Relaxed structures: I4/mmm In(001) on Fm-3m HfN(100)

1 cell of In(001) on 1 of HfN(100), with [010] along [011]; the film is strained by −3.5% and −3.5% in the plane and +7.5% along its normal. The learned potential PET-MAD placed the film on the substrate, for up to three pairs of terminations. DFT then relaxed up to 6 Å on each side of the interface, with the rest of the substrate held and the rest of the film rigid, and the same atoms of each slab alone.

The interface (Hf6In5N6), relaxed in r2SCAN+rVV10:
17
Lattice="3.192 0 0 0 3.192 0 0 0 38.4" pbc="T T F"
N 0.007 0 7.097
Hf 1.601 1.596 7.298
N 1.6 1.595 9.436
Hf 0.002 3.191 9.457
N 0 0 11.709
Hf 1.596 1.596 11.709
N 1.596 1.597 13.922
Hf 0 0.001 13.971
Hf 1.595 1.597 16.179
N 3.191 0.001 16.307
N 1.595 1.597 18.364
Hf 3.191 0.001 18.552
In 1.6 1.6 21.017
In 1.569 1.595 23.991
In 3.166 0 26.386
In 1.569 1.587 28.876
In 3.164 3.187 31.359

The strained slab of I4/mmm In(001) alone (In5), relaxed in r2SCAN+rVV10:
5
Lattice="3.192 0 0 0 3.192 0 0 0 23.04" pbc="T T F"
In 3.133 3.185 6.474
In 1.547 1.583 9.04
In 3.168 0.012 11.512
In 1.571 1.6 14.002
In 3.167 0.008 16.485
